Relaxed structures from a DFT study of Zn on Al's site near the interface of amorphous Al2O3 on amorphous InGaZn4O7

They can include metastable forms and reference structures, such as a clean host or a free molecule. Learned potentials proposed many of the starting structures, and made any amorphous part.

A periodic cell (Al51Ga11In11O155Zn45, charge -1), relaxed in r2SCAN:
273
Lattice="11 0 0 0 11 0 0 0 25.5228" pbc="T T T"
O 2.173 0.322 0.053
Al 3.616 1.355 0.08
Zn 3.589 4.422 0.052
Zn 0.514 1.296 0.173
O 5.552 3.955 0.178
O 8.539 7.743 0.181
Al 10.659 4.575 0.376
Zn 2.24 6.96 0.412
Zn 10.499 7.888 0.447
Zn 5.083 8.66 0.375
Ga 6.66 0.514 0.524
In 7.523 5.812 0.633
O 7.009 9.743 0.605
O 3.21 8.837 0.829
O 6.004 7.201 1.432
Zn 8.627 2.311 1.455
O 2.991 5.593 1.472
O 3.972 1.877 1.737
O 10.422 1.547 1.848
O 6.885 1.374 2.142
O 7.763 3.999 2.073
O 0.875 7.591 2.111
In 7.744 8.447 2.125
O 10.831 4.469 2.17
In 5.708 3.201 2.28
Zn 4.463 6.523 2.393
Zn 1.345 5.69 2.599
O 8.72 6.621 2.599
Zn 2.359 8.886 2.658
Zn 10.733 10.884 2.801
O 9.54 9.369 2.956
Ga 3.053 0.947 3.068
O 1.679 10.67 3.071
Zn 0.332 2.762 3.173
O 4.878 4.879 3.334
Zn 10.465 7.671 3.529
In 8.953 4.822 3.646
O 3.8 7.898 3.646
O 6.951 9.576 3.663
O 2.159 2.426 3.819
O 4.409 10.975 3.832
Zn 6.313 0.613 3.854
O 5.481 2.511 4.395
O 1.952 5.449 4.46
Zn 5.266 8.95 4.454
Ga 8.653 10.014 4.603
O 10.202 3.352 4.719
In 3.436 3.836 4.67
O 10.289 0.159 4.799
Zn 5.739 5.757 4.844
O 0.922 8.359 4.849
O 9.962 6.286 5.066
Zn 2.603 7.285 5.087
Zn 1.022 10.308 5.233
O 7.565 5.013 5.277
O 7.674 0.436 5.355
O 6.36 7.384 5.583
Zn 4.316 0.532 5.705
In 0.384 4.806 5.764
O 8.93 8.632 5.792
Zn 9.449 1.58 5.903
Ga 8.135 6.857 5.92
O 4.649 4.664 6.102
O 2.462 0.241 6.177
In 6.463 3.241 6.175
O 5.072 9.761 6.215
In 10.756 7.935 6.607
O 1.856 3.575 6.661
O 3.28 7.722 6.833
Zn 6.663 10.793 6.913
O 5.42 1.459 7.048
Zn 1.547 1.647 7.019
O 8.217 2.473 7.128
Zn 5.379 8.158 7.258
O 0.597 6.156 7.435
O 0.787 9.509 7.428
Zn 2.849 9.596 7.398
O 10.73 1.489 7.58
O 8.758 6.891 7.737
Zn 4.695 5.111 7.985
O 6.265 4.035 8.202
Zn 2.372 6.779 8.217
O 6.775 9.595 8.42
Zn 9.723 2.87 8.526
Ga 1.998 3.826 8.525
O 5.607 6.751 8.539
Zn 4.252 1.178 8.577
Zn 0.074 10.845 8.621
Zn 7.003 2.337 8.769
O 2.58 2.107 8.886
Zn 7.312 5.62 8.855
Zn 10.257 5.719 8.94
O 3.871 10.291 8.915
O 3.132 5.119 9.129
In 8.371 8.501 9.175
O 8.808 4.468 9.326
O 0.411 4 9.404
O 9.541 10.146 9.664
O 2.361 7.735 9.829
O 5.708 1.384 9.926
O 8.572 2.038 10.037
Zn 5.71 10.221 10.065
O 10.426 7.154 10.232
O 1.185 10.969 10.238
O 7.536 7.063 10.424
Zn 5.53 7.276 10.395
In 2.859 9.602 10.682
Ga 8.578 0.375 10.797
In 2.155 1.693 10.985
Ga 1.077 7.263 11.026
Ga 8.428 3.669 11.086
Zn 3.473 5.108 11.229
O 4.779 8.84 11.242
O 6.605 3.916 11.299
O 7.212 10.329 11.309
Ga 5.422 2.477 11.371
Zn 0.413 4.393 11.366
Zn 10.8 9.992 11.396
O 3.716 3.184 11.482
Zn 8.984 6.944 11.744
O 3.499 0.303 11.802
O 9.608 4.929 11.823
O 4.946 6.143 11.934
O 1.701 5.769 12.007
O 1.202 8.809 12.012
O 9.794 0.435 12.156
O 0.728 2.662 12.155
O 9.415 8.663 12.613
Zn 6.487 5.312 12.741
O 8.433 2.615 12.826
Zn 4.762 7.846 12.987
Zn 7.759 9.594 13.011
O 5.64 1.622 13.099
Ga 10.173 1.99 13.13
Al 4.136 0.517 13.405
O 8.014 6.252 13.583
Zn 0.021 8.565 13.658
Zn 9.651 5.255 13.782
O 3.015 7.513 13.835
Zn 4.316 3.263 14.027
Al 1.99 6.061 13.998
Ga 7.112 2.427 14.091
Zn 1.571 2.649 14.141
O 6.373 8.351 14.085
O 2.708 4.41 14.17
O 0.189 6.646 14.16
O 3.2 1.654 14.255
O 6.206 4.091 14.278
O 4.247 9.969 14.33
O 0.202 1.199 14.384
O 10.447 3.667 14.379
O 7.239 10.673 14.57
O 1.256 9.575 14.794
Al 2.88 8.882 14.927
Al 7.59 7.323 14.961
Al 5.826 9.796 15.253
Al 0.371 10.937 15.513
O 7.803 1.911 15.731
O 9.104 7.762 15.832
O 1.768 5.984 15.911
O 9.712 10.374 15.919
Al 8.158 0.204 15.96
Al 5.888 4.788 16.016
O 4.312 5.687 15.962
Al 0.129 6.709 16.001
O 4.633 3.265 16.066
Al 10.718 3.722 16.099
Al 2.931 4.431 16.084
O 1.455 3.223 16.201
O 6.748 6.414 16.176
O 5.368 0.187 16.518
O 10.107 5.375 16.56
O 3.2 8.343 16.564
O 6.489 8.949 16.685
O 7.425 4.184 16.927
O 0.953 0.439 17.006
Al 9.736 8.946 16.989
Al 4.853 1.819 17.067
O 0.339 8.162 17.052
O 9.821 2.818 17.256
Al 3.523 6.469 17.392
Al 1.611 1.924 17.459
Al 7.914 2.53 17.527
Al 8.578 5.356 17.543
O 7.777 0.117 17.711
O 3.294 1.702 17.81
Al 6.406 7.469 17.759
Al 1.937 8.605 17.807
O 3.028 4.713 17.864
Al 6.122 10.301 17.977
O 6.131 2.457 18.175
O 5.037 6.509 18.402
O 7.779 6.607 18.513
O 2.427 7.144 18.63
O 9.462 9.45 18.662
O 1.046 2.873 18.849
O 2.245 9.907 18.864
O 5.874 8.824 19.015
Al 10.16 3.054 19.119
O 9.22 4.627 19.105
O 8.681 1.986 19.152
O 5.299 0.241 19.279
Al 8.948 0.206 19.291
Zn 3.365 0.45 19.258
Al 2.428 4.023 19.325
Al 5.711 3.147 19.732
O 3.896 3.188 20.098
O 6.455 4.748 20.09
O 1.194 5.165 20.083
Al 8.209 5.69 20.133
Al 5.196 5.996 20.089
Al 10.051 8.642 20.11
O 0.737 8.251 20.219
O 10.5 0.267 20.282
Al 2.008 6.817 20.327
O 9.244 7.145 20.446
Al 4.988 8.759 20.552
Al 1.702 9.731 20.562
O 7.759 10.805 20.608
O 3.596 5.722 20.719
Al 6.122 0.416 20.846
O 2.367 0.356 20.91
O 10.569 3 20.945
O 3.195 8.528 21.03
O 5.836 2.128 21.179
O 5.798 7.276 21.187
Al 0.632 4.276 21.466
Al 10.744 1.373 21.642
O 9.578 9.221 21.742
O 5.267 10.079 21.662
Al 4.148 2.678 21.861
O 8.445 5.571 22.008
O 2.238 3.684 22.119
O 1.819 6.631 22.17
Al 9.032 7.339 22.19
Al 8.433 10.524 22.266
Al 3.307 5.39 22.545
O 1.071 9.872 22.468
O 9.247 1.163 22.584
Al 2.329 0.313 22.659
O 3.923 1.196 22.846
O 4.698 4.125 22.834
Al 2.905 8.126 22.809
O 6.841 0.359 23.048
O 1.014 1.56 23.021
O 10.833 4.761 22.992
O 7.63 7.968 23.004
Al 5.952 7.293 23.074
O 4.186 6.915 23.188
Al 8.984 4.589 23.33
O 10.415 7.457 23.33
O 7.558 3.414 23.397
Al 10.621 9.281 23.414
Al 5.068 10.632 23.401
Al 7.903 1.696 23.578
O 3.296 9.861 23.591
Al 0.816 6.338 23.692
Al 1.635 3.253 23.835
Al 6.044 4.252 23.978
O 8.972 9.963 23.952
O 2.288 5.103 24.12
O 5.775 8.911 24.11
O 6.515 5.923 24.176
O 1.913 7.86 24.291
Al 7.695 8.905 24.565
O 3.007 2.756 24.836
O 5.056 0.441 25.127
O 9.067 4.749 25.123
Al 2.116 9.574 25.066
O 0.381 3.155 25.159
O 0.286 9.544 25.154
O 8.018 1.52 25.308
O 0.338 6.13 25.466

A periodic cell (Al51Ga11In11O155Zn45, charge -1), relaxed in r2SCAN:
273
Lattice="11 0 0 0 11 0 0 0 25.5228" pbc="T T T"
O 2.157 0.3 0
Al 3.599 1.334 0.054
Zn 3.567 4.39 0.055
Zn 0.526 1.318 0.153
O 5.519 3.888 0.18
O 8.529 7.738 0.188
Zn 2.25 6.933 0.346
Al 10.656 4.585 0.377
Zn 5.061 8.64 0.362
Ga 6.629 0.493 0.504
Zn 10.49 7.877 0.474
O 6.968 9.718 0.588
In 7.524 5.804 0.652
O 3.181 8.816 0.788
Zn 8.61 2.292 1.434
O 5.984 7.192 1.427
O 2.978 5.592 1.454
O 3.948 1.849 1.715
O 10.418 1.546 1.831
O 6.861 1.354 2.121
O 7.751 3.974 2.073
O 0.846 7.587 2.118
In 7.723 8.442 2.124
O 10.822 4.479 2.171
In 5.69 3.183 2.276
Zn 4.445 6.515 2.39
Zn 1.341 5.701 2.591
O 8.676 6.602 2.59
Zn 2.339 8.877 2.622
Zn 10.719 10.882 2.784
O 9.524 9.364 2.95
Ga 3.038 0.939 3.06
O 1.666 10.661 3.054
Zn 0.323 2.764 3.163
O 4.864 4.871 3.328
Zn 10.456 7.677 3.545
In 8.941 4.811 3.642
O 3.781 7.903 3.629
O 6.938 9.576 3.659
Zn 6.303 0.609 3.845
O 2.151 2.425 3.808
O 4.396 10.971 3.828
O 5.473 2.503 4.389
Zn 5.245 8.956 4.444
O 1.946 5.456 4.454
Ga 8.644 10.018 4.595
O 10.199 3.353 4.717
In 3.422 3.837 4.672
O 10.282 0.163 4.787
Zn 5.734 5.751 4.834
O 0.91 8.365 4.86
O 9.947 6.29 5.055
Zn 2.593 7.296 5.082
Zn 1.017 10.315 5.219
O 7.667 0.443 5.346
O 7.557 5.009 5.276
O 6.352 7.381 5.574
Zn 4.309 0.539 5.7
In 0.377 4.817 5.757
O 8.922 8.637 5.784
Zn 9.447 1.584 5.901
Ga 8.129 6.86 5.914
O 4.646 4.66 6.098
O 2.454 0.247 6.168
In 6.457 3.24 6.173
O 5.067 9.765 6.208
In 10.745 7.949 6.617
O 1.851 3.584 6.654
O 3.276 7.729 6.829
Zn 6.657 10.801 6.906
O 5.414 1.464 7.041
Zn 1.546 1.655 7.016
O 8.214 2.473 7.13
Zn 5.375 8.161 7.25
O 0.592 6.166 7.429
O 0.786 9.516 7.437
Zn 2.846 9.605 7.394
O 10.728 1.498 7.579
O 8.758 6.905 7.733
Zn 4.696 5.122 7.98
O 6.266 4.045 8.201
Zn 2.365 6.795 8.219
O 6.773 9.607 8.415
Zn 9.724 2.88 8.526
Ga 1.998 3.839 8.518
O 5.61 6.761 8.537
Zn 4.255 1.192 8.578
Zn 0.078 10.857 8.625
Zn 7.009 2.352 8.774
O 2.58 2.12 8.879
Zn 7.314 5.631 8.852
Zn 10.261 5.733 8.942
O 3.869 10.306 8.91
O 3.131 5.134 9.123
In 8.367 8.517 9.174
O 8.811 4.481 9.326
O 0.413 4.016 9.401
O 9.544 10.157 9.664
O 2.362 7.752 9.832
O 5.714 1.396 9.926
O 8.577 2.054 10.046
Zn 5.712 10.234 10.062
O 10.435 7.168 10.233
O 1.185 10.985 10.245
O 7.541 7.075 10.424
Zn 5.534 7.286 10.394
In 2.861 9.621 10.681
Ga 8.582 0.385 10.795
In 2.161 1.711 10.981
Ga 1.083 7.284 11.036
Ga 8.439 3.689 11.091
Zn 3.476 5.122 11.227
O 4.78 8.853 11.235
O 6.615 3.929 11.306
O 7.221 10.328 11.301
Ga 5.429 2.492 11.373
Zn 0.423 4.419 11.364
Zn 10.803 10.005 11.404
O 3.723 3.2 11.472
Zn 8.992 6.962 11.743
O 3.51 0.324 11.797
O 9.618 4.953 11.824
O 4.947 6.157 11.937
O 1.712 5.792 12.019
O 1.213 8.829 12.026
O 0.736 2.687 12.144
O 9.792 0.452 12.157
O 9.435 8.675 12.618
Zn 6.49 5.326 12.743
O 8.457 2.651 12.845
Zn 4.755 7.865 12.981
Zn 7.77 9.594 13.005
O 5.66 1.634 13.099
Ga 10.192 2.009 13.118
Al 4.145 0.544 13.401
O 8.018 6.264 13.585
Zn 0.037 8.601 13.682
Zn 9.666 5.286 13.785
O 3.022 7.549 13.858
Zn 4.332 3.287 14.047
Al 2.013 6.088 14.013
Ga 7.128 2.441 14.099
Zn 1.584 2.693 14.146
O 6.367 8.357 14.071
O 3.213 1.688 14.246
O 2.735 4.443 14.187
O 0.215 6.678 14.188
O 6.213 4.101 14.285
O 4.248 9.996 14.322
O 0.229 1.231 14.365
O 10.5 3.717 14.381
O 7.25 10.664 14.566
O 1.265 9.631 14.823
Al 2.883 8.926 14.944
Al 7.574 7.333 14.96
Al 5.823 9.802 15.239
Al 0.377 0.003 15.534
O 7.825 1.91 15.739
O 9.063 7.81 15.825
O 1.81 6.02 15.941
O 9.727 10.403 15.916
Al 8.155 0.2 15.957
Al 5.899 4.8 16.026
O 4.33 5.712 15.986
Al 0.175 6.727 16.021
O 4.653 3.283 16.096
Al 10.761 3.774 16.102
Al 2.966 4.451 16.117
O 1.493 3.273 16.216
O 6.763 6.414 16.187
O 5.4 0.196 16.495
O 10.128 5.421 16.582
O 3.194 8.411 16.591
O 6.407 8.921 16.675
O 7.438 4.194 16.918
O 0.871 0.58 17.029
O 0.332 8.19 17.043
Al 9.731 8.965 16.965
Al 4.881 1.812 17.072
O 9.842 2.886 17.24
Al 3.506 6.504 17.403
Al 1.653 2.001 17.499
Al 7.969 2.563 17.512
Al 8.592 5.358 17.553
O 7.785 0.023 17.701
O 3.321 1.658 17.795
Al 6.411 7.46 17.77
Al 1.914 8.656 17.822
O 3.051 4.744 17.9
Al 6.113 10.27 17.959
O 6.193 2.422 18.17
O 5.02 6.543 18.425
O 7.778 6.588 18.535
O 2.396 7.192 18.627
O 9.476 9.408 18.669
O 2.047 10.016 18.841
O 1.089 2.948 18.886
O 5.95 8.814 19.045
O 8.783 1.908 19.092
Al 10.208 3.054 19.105
O 9.18 4.57 19.111
Al 8.95 0.143 19.246
O 5.273 0.219 19.244
Zn 3.346 0.406 19.271
Al 2.489 4.163 19.437
Al 5.719 3.095 19.716
O 3.922 3.127 20.093
O 6.443 4.699 20.065
O 1.137 5.263 20.088
Al 5.178 5.943 20.081
Al 9.98 8.503 20.09
Al 8.162 5.613 20.151
O 10.603 0.207 20.283
Al 2.004 6.957 20.345
O 0.695 8.369 20.26
Al 1.152 10.143 20.401
O 9.284 6.995 20.468
Al 5.017 8.671 20.552
O 7.772 10.813 20.574
O 3.565 5.591 20.651
Al 6.116 0.366 20.8
O 2.271 0.452 20.889
O 10.566 2.973 20.946
O 3.298 8.333 20.991
O 5.874 2.078 21.161
O 5.837 7.181 21.19
Al 0.586 4.313 21.436
O 5.277 10.03 21.627
Al 10.769 1.371 21.7
O 9.471 9.153 21.681
Al 4.198 2.621 21.838
O 8.37 5.526 22.034
O 2.199 3.726 22.084
O 1.822 6.615 22.158
Al 9.004 7.288 22.198
Al 8.396 10.487 22.242
Al 3.276 5.327 22.514
O 0.862 10.092 22.467
Al 2.292 0.311 22.636
O 9.236 1.12 22.554
O 3.921 1.147 22.803
O 4.694 4.068 22.825
Al 2.957 8.063 22.754
O 6.83 0.315 23.032
O 10.793 4.773 22.979
O 7.612 7.902 23.038
O 1.02 1.625 23.052
Al 5.948 7.214 23.081
O 4.191 6.822 23.18
Al 8.956 4.563 23.348
O 10.403 7.463 23.306
O 7.546 3.368 23.415
Al 10.573 9.286 23.43
Al 5.044 10.592 23.361
O 3.235 9.831 23.501
Al 7.895 1.649 23.566
Al 0.799 6.343 23.666
Al 1.624 3.267 23.815
O 8.932 9.935 23.928
Al 6.024 4.2 23.994
O 2.271 5.091 24.116
O 5.73 8.871 24.083
O 6.5 5.866 24.213
O 1.908 7.859 24.23
Al 7.665 8.875 24.563
O 3.001 2.738 24.804
Al 2.087 9.552 25.018
O 5.029 0.407 25.094
O 9.058 4.735 25.136
O 0.387 3.176 25.165
O 0.263 9.508 25.155
O 8.014 1.469 25.296
O 0.331 6.139 25.45

A periodic cell (Al51Ga11In11O155Zn45, net moment 1 μB), relaxed in r2SCAN:
273
Lattice="11 0 0 0 11 0 0 0 25.5228" pbc="T T T"
O 2.173 0.34 0.017
Al 3.617 1.357 0.065
Zn 3.623 4.383 0.121
Zn 0.573 1.394 0.178
O 5.573 3.94 0.2
Zn 2.361 6.848 0.177
O 8.544 7.77 0.19
Al 10.678 4.634 0.362
Zn 5.062 8.639 0.372
Ga 6.608 0.504 0.496
Zn 10.511 7.902 0.553
O 6.95 9.732 0.589
In 7.527 5.813 0.693
O 3.178 8.815 0.758
Zn 8.609 2.288 1.409
O 5.971 7.208 1.423
O 2.988 5.622 1.467
O 3.97 1.872 1.716
O 10.428 1.57 1.807
O 6.864 1.343 2.113
O 7.776 3.948 2.089
In 7.721 8.452 2.127
O 10.842 4.506 2.153
O 0.804 7.616 2.171
In 5.729 3.192 2.305
Zn 4.45 6.533 2.416
Zn 1.346 5.75 2.579
O 8.591 6.573 2.568
Zn 2.341 8.863 2.582
Zn 10.705 10.891 2.741
O 9.528 9.362 2.947
O 1.67 10.666 3.032
Ga 3.049 0.952 3.055
Zn 0.328 2.795 3.155
O 4.872 4.878 3.333
In 8.946 4.817 3.648
Zn 10.482 7.72 3.624
O 3.774 7.926 3.634
O 6.943 9.591 3.659
O 2.157 2.431 3.801
O 4.391 10.989 3.841
Zn 6.304 0.618 3.857
O 5.51 2.51 4.386
Zn 5.262 8.949 4.447
O 1.953 5.473 4.454
Ga 8.652 10.028 4.594
O 10.211 3.365 4.714
In 3.42 3.85 4.671
O 10.292 0.176 4.758
Zn 5.752 5.744 4.844
O 0.925 8.394 4.929
O 9.953 6.304 5.035
Zn 2.604 7.311 5.1
Zn 1.058 10.348 5.099
O 7.574 5.013 5.296
O 7.68 0.445 5.354
O 6.36 7.383 5.571
Zn 4.285 0.499 5.725
In 0.386 4.829 5.754
O 8.941 8.643 5.776
Zn 9.449 1.579 5.897
Ga 8.138 6.869 5.915
O 4.652 4.653 6.1
O 2.422 0.2 6.188
In 6.462 3.234 6.18
O 5.09 9.756 6.208
O 1.841 3.564 6.655
In 10.745 7.967 6.668
O 3.282 7.718 6.856
Zn 6.664 10.798 6.909
O 5.402 1.454 7.037
Zn 1.532 1.635 7.015
O 8.217 2.463 7.135
Zn 5.359 8.152 7.25
O 0.591 6.15 7.442
Zn 2.794 9.579 7.435
O 10.719 1.464 7.586
O 0.797 9.419 7.63
O 8.775 6.918 7.736
Zn 4.7 5.114 7.981
O 6.267 4.029 8.212
Zn 2.353 6.793 8.245
O 6.78 9.621 8.434
Zn 9.722 2.859 8.523
Ga 1.997 3.814 8.518
O 5.626 6.752 8.534
Zn 4.246 1.166 8.572
Zn 0.064 10.852 8.664
Zn 7.006 2.325 8.772
Zn 7.321 5.62 8.847
O 2.571 2.092 8.885
O 3.865 10.281 8.922
Zn 10.278 5.71 8.955
O 3.131 5.109 9.118
In 8.362 8.515 9.179
O 8.817 4.469 9.323
O 0.423 3.975 9.429
O 9.541 10.138 9.726
O 5.701 1.38 9.925
O 2.426 7.686 9.901
O 8.585 2.026 10.043
Zn 5.721 10.233 10.075
O 10.466 7.127 10.264
O 1.182 10.966 10.285
O 7.55 7.066 10.432
Zn 5.535 7.284 10.385
In 2.867 9.6 10.692
Ga 8.591 0.383 10.85
In 2.155 1.692 10.991
Ga 8.437 3.662 11.074
Ga 1.107 7.243 11.069
Zn 3.476 5.11 11.195
O 6.61 3.899 11.308
O 4.799 8.847 11.255
O 7.208 10.351 11.344
Ga 5.405 2.478 11.361
Zn 0.43 4.367 11.384
Zn 10.802 9.965 11.42
O 3.703 3.183 11.484
Zn 9.01 6.92 11.737
O 3.494 0.299 11.828
O 9.623 4.909 11.831
O 4.944 6.138 11.921
O 1.718 5.738 12.046
O 1.212 8.795 12.059
O 9.809 0.411 12.222
O 0.746 2.645 12.223
Zn 6.472 5.298 12.727
O 9.425 8.623 12.654
O 8.451 2.603 12.793
Zn 4.765 7.831 12.974
Zn 7.762 9.545 13
O 5.635 1.63 13.098
Ga 10.183 1.975 13.177
Al 4.15 0.512 13.42
O 7.999 6.203 13.588
Zn 0.044 8.525 13.686
Zn 9.637 5.2 13.782
O 3.022 7.492 13.848
Ga 7.113 2.445 14.028
Al 1.998 6.034 14.009
Zn 4.319 3.247 14.086
O 6.358 8.307 14.128
Zn 1.599 2.634 14.164
O 2.715 4.388 14.232
O 0.184 6.596 14.164
O 3.217 1.626 14.31
O 6.198 4.09 14.296
O 4.275 9.963 14.348
O 10.383 3.607 14.435
O 0.201 1.199 14.487
O 7.248 10.635 14.547
Al 2.926 8.866 14.926
O 1.284 9.554 14.892
Al 7.575 7.26 14.959
Al 5.858 9.77 15.268
O 7.887 1.893 15.62
Al 0.363 10.895 15.553
O 9.097 7.662 15.824
Al 8.181 0.176 15.903
O 1.762 5.975 15.931
O 9.717 10.301 15.928
Al 5.883 4.771 16.047
O 4.311 5.683 16.033
Al 0.1 6.623 15.993
O 4.655 3.27 16.121
O 1.432 3.22 16.246
Al 10.674 3.621 16.151
Al 2.905 4.458 16.151
O 6.744 6.405 16.231
O 5.436 0.186 16.533
O 10.112 5.282 16.591
O 3.25 8.354 16.567
O 6.622 8.992 16.721
O 7.478 4.164 16.907
O 0.277 8.07 17.049
Al 9.678 8.857 16.976
O 0.793 0.569 17.105
Al 4.879 1.815 17.102
Al 7.935 2.463 17.372
O 9.81 2.673 17.358
Al 3.58 6.445 17.492
Al 1.652 2.031 17.563
Al 8.593 5.356 17.561
O 7.863 0.281 17.692
O 3.293 1.592 17.749
Al 1.883 8.57 17.677
Al 6.459 7.475 17.792
O 3.014 4.72 17.953
Al 6.127 10.322 18.003
O 6.226 2.406 18.133
O 1.764 10.168 18.377
O 5.109 6.475 18.466
O 7.867 6.648 18.544
O 2.45 7.244 18.638
O 9.411 9.443 18.643
O 1.034 2.947 18.923
O 5.933 8.817 19.012
O 9.271 4.637 19.115
Al 10.183 3.083 19.21
O 5.298 0.234 19.316
Al 8.887 0.236 19.253
O 8.463 2.166 19.332
Al 2.497 4.171 19.548
Zn 3.527 1.009 19.566
Al 6.794 2.912 19.73
Al 1.045 10.326 20.003
O 10.548 0.389 20.115
O 6.683 4.659 20.068
O 1.134 5.327 20.098
Al 5.286 5.788 20.096
Al 9.984 8.566 20.064
O 3.6 2.886 20.233
Al 8.283 5.702 20.167
O 0.731 8.562 20.159
Al 1.981 7.026 20.336
O 9.461 7.008 20.489
Al 5.032 8.592 20.525
O 3.647 5.465 20.639
O 7.753 10.835 20.552
O 2.261 0.263 20.783
Al 6.1 0.327 20.904
O 3.317 8.291 20.94
O 10.56 2.99 21.026
O 6.028 2.118 21.094
O 5.882 7.109 21.158
Al 0.527 4.407 21.471
O 9.424 9.21 21.611
O 5.306 9.918 21.642
Al 10.816 1.322 21.804
Al 4.408 2.645 21.77
O 8.367 5.638 22.037
O 1.821 6.689 22.137
O 2.1 3.938 22.154
Al 9.034 7.391 22.196
Al 8.377 10.507 22.235
O 9.211 1.144 22.53
Al 3.282 5.35 22.51
O 0.607 10.451 22.541
Al 2.287 0.348 22.553
O 4.001 1.121 22.619
Al 2.972 8.092 22.719
O 4.74 4.081 22.804
O 6.794 0.362 22.94
O 1.155 1.753 23.003
O 10.73 4.942 22.983
O 7.61 7.976 23.018
O 4.207 6.86 23.142
Al 5.972 7.233 23.058
O 10.412 7.615 23.309
Al 5.021 10.57 23.344
O 7.556 3.422 23.384
Al 8.925 4.668 23.365
O 3.165 9.887 23.433
Al 7.875 1.693 23.532
Al 10.554 9.421 23.539
Al 0.758 6.445 23.643
Al 1.707 3.333 23.819
O 8.887 9.995 23.933
Al 6.042 4.244 24.006
O 5.707 8.891 24.085
O 2.355 5.195 24.183
O 6.534 5.906 24.201
O 1.896 7.938 24.188
Al 7.657 8.892 24.579
O 3.095 2.764 24.766
O 5.02 0.428 25.045
Al 2.079 9.591 25.033
O 0.449 3.24 25.142
O 9.06 4.76 25.153
O 0.262 9.559 25.228
O 7.964 1.498 25.259
O 0.342 6.198 25.433
